Relaxed point defects in Sr3YB3O9 (R-3)

Each is one defect in a periodic cell, named by the atoms that it adds and removes. Nearby atoms may have rearranged, and its site needn't be the most stable one. Unless it was free, the lattice is the bulk crystal's, which may come from another functional.

One interstitial F atom (B12FO36Sr12Y4, net moment 1 μB), relaxed in r2SCAN with the lattice free:
65
Lattice="0.005 7.2181 6.236 -6.1628 -3.5722 6.1917 6.229 -3.6069 6.2389" pbc="T T T"
O -0.435 1.906 3.523
O -1.488 -1.312 3.611
O 1.797 -0.522 3.584
Y -0.041 0.059 4.669
O 0.325 -1.8 5.822
O -1.883 0.663 5.771
O 1.34 1.435 5.755
Sr -0.889 3.185 5.938
Sr -2.377 -2.159 6.007
Sr 3.03 -1.057 5.999
Y -0.054 7.046 6.174
B -2.209 0.64 7.115
B 1.555 1.586 7.116
B 0.472 -2.099 7.162
O -5.74 -1.937 7.501
O -3.301 -0.103 7.48
O 1.562 -2.791 7.607
O 4.391 -3.927 7.713
O 1.684 2.825 7.664
O 1.296 5.888 7.653
O 4.598 -0.776 7.92
O 1.687 0.444 7.907
O -1.495 4.53 7.91
O -2.894 -3.6 7.971
O -0.554 -1.734 8.028
O -1.421 1.348 8.001
B -4.035 -4.193 8.432
B 5.658 -1.504 8.395
B -1.6 5.777 8.473
Sr -0.618 -4.036 9.102
Sr 3.749 1.406 9.079
Sr -2.989 2.994 9.086
Y -0.05 0.049 9.361
Sr -3.629 -1.607 9.489
Sr 0.671 4.124 9.529
Sr 3.091 -2.54 9.573
O -3.993 0.804 9.803
B -5.248 1.315 10.017
B 1.59 -5.605 10.224
B 4.022 4.301 10.251
O 1.565 -4.314 10.651
O 0.521 1.837 10.684
O 1.105 -1.329 10.804
O -1.762 -0.468 10.765
O 2.801 3.967 10.758
O 3.186 -0.205 10.915
O -1.189 -5.893 11.022
O -1.651 -2.841 11.066
O -1.592 2.898 11.092
O -4.407 4.147 11.068
O -5.437 1.358 11.363
F 4.6 2.072 11.426
B 2.071 -0.665 11.546
B -0.509 2.206 11.544
B -1.573 -1.574 11.573
Sr 0.586 -3.259 12.65
Sr -3.095 1.004 12.619
Sr 2.42 2.318 12.615
O -1.366 -1.365 12.926
O 1.918 -0.537 12.922
O -0.398 1.877 12.883
Y 0.016 0.011 13.993
O -1.845 0.576 15.095
O 1.444 1.333 15.102
O 0.202 -1.846 15.253

One interstitial Cl atom (B12ClO36Sr12Y4, net moment 1 μB), relaxed in r2SCAN with the lattice free:
65
Lattice="0.038 7.1972 6.2649 -6.531 -3.6182 6.2515 6.3387 -3.4643 6.1487" pbc="T T T"
O -0.862 -0.769 2.814
O -3.035 -1.451 3.425
O 2.024 -0.493 3.676
O -0.315 2.093 3.778
Y 0.038 0.035 4.63
O -0.316 5.19 5.097
O 4.748 -2.492 5.255
O 0.201 -1.993 5.657
O -1.887 0.435 5.724
O 1.457 1.166 5.896
Sr -2.414 -2.238 6.069
Sr 3.176 -0.774 6.106
Sr -0.849 3.066 6.181
Y -0.251 6.9 6.778
B 0.535 -2.097 7.021
B -2.306 0.492 7.048
B 1.588 1.617 7.203
O 1.778 -2.532 7.382
O -3.456 -0.136 7.44
O 1.492 2.949 7.458
O -6.153 -1.878 7.774
O 1.614 5.877 7.751
O -0.447 -1.774 7.945
O -1.53 1.213 7.943
O -3.134 -3.404 8.122
O 4.555 -0.786 8.146
O 1.8 0.665 8.192
O -1.533 4.161 8.466
B -4.188 -4.152 8.57
B 5.759 -1.285 8.569
B -1.912 5.555 8.695
Sr -3.374 2.477 9.105
Sr -0.941 -3.989 9.213
Y -0.116 0.054 9.34
Sr 4.016 1.437 9.273
B 1.89 -4.86 9.536
Sr 0.863 4.169 9.48
Sr 3.07 -2.25 9.625
Sr -4.096 -1.398 9.551
O 1.317 -3.94 10.355
B -5.905 1.332 10.36
B 4.159 4.165 10.417
O 3.012 3.419 10.523
O -1.93 -0.538 10.638
O -4.677 0.776 10.59
O 0.196 1.929 10.609
O 1.143 -1.129 10.788
O -2.007 2.767 11.111
O 3.213 -0.015 11.194
O -1.655 -2.835 11.294
Cl -4.81 3.841 11.362
B -0.839 2.198 11.494
B -1.745 -1.504 11.613
B 2.032 -0.526 11.663
Sr 1.95 2.37 12.485
Sr 0.579 -3.167 12.575
Sr -3.334 0.992 12.612
O -0.655 1.894 12.836
O -1.683 -1.117 12.948
O 1.709 -0.518 13.004
O 4.13 2.334 13.445
Y -0.192 0.102 14.099
O 1.235 1.653 14.848
O 0.111 -1.811 15.186
O -1.846 0.76 15.397

One interstitial P atom (B12O36PSr12Y4, net moment 1 μB), relaxed in r2SCAN with the lattice free:
65
Lattice="-0.0068 7.1767 6.2883 -6.3287 -3.6671 6.3845 6.2711 -3.6416 6.3434" pbc="T T T"
O -1.425 -1.291 3.709
O -0.913 1.777 3.75
O 1.833 -0.567 3.782
Y 0.019 0.045 4.954
O 0.028 5.21 5.193
O -4.565 -2.839 5.354
O 1.261 2.092 5.585
O 0.298 -2.084 5.855
O -1.911 0.502 5.942
Sr 3.1 -1.246 6.1
Sr -1.088 3.136 6.115
Sr -2.315 -2.339 6.323
Y 0.078 7.019 6.471
B 1.394 1.646 6.888
O 1.111 0.305 7.087
B 0.556 -2.28 7.206
B -2.404 0.449 7.233
O -3.452 -0.365 7.53
O 1.736 -2.843 7.607
O 4.458 -4.328 7.764
O 1.505 5.82 7.836
O 1.708 2.494 7.91
O 4.64 -0.908 8.018
O -0.428 -1.94 8.129
O -5.917 -2.16 8.163
O -1.716 1.196 8.185
O -1.287 4.224 8.31
O -3.019 -3.507 8.436
B -1.506 5.524 8.662
B -4.093 -4.246 8.827
B 5.548 -1.632 8.757
Sr 3.791 1.366 8.884
Y -0.117 0.065 9.236
Sr -0.798 -4.125 9.374
Sr -3.029 2.818 9.528
O 2.044 -0.517 9.621
Sr 3.109 -2.963 9.674
Sr -3.858 -1.437 9.696
Sr 0.831 4.051 9.728
O -4.329 0.922 10.408
B -5.631 1.334 10.377
B 4.226 4.145 10.48
B 1.434 -5.643 10.627
O -1.589 -0.799 10.729
O 1.319 -4.282 10.779
O 0.206 1.793 10.778
B 2.491 -0.245 10.859
O 3.016 3.696 10.923
O 3.424 0.65 11.202
O -1.208 -6.122 11.484
O -1.607 -3.061 11.549
O -1.909 2.509 11.699
B -1.581 -1.71 11.776
B -0.65 2.002 11.858
P 1.706 -1.249 12.297
Sr -3.439 0.666 12.721
Sr 2.302 2.203 12.783
Sr 0.391 -3.857 13
O -1.647 -1.217 13.083
O -0.184 1.723 13.143
O 2.216 -0.447 13.58
Y -0.051 -0.154 14.341
O 0.013 -2.067 15.5
O -1.804 0.488 15.511
O 1.321 1.008 15.647
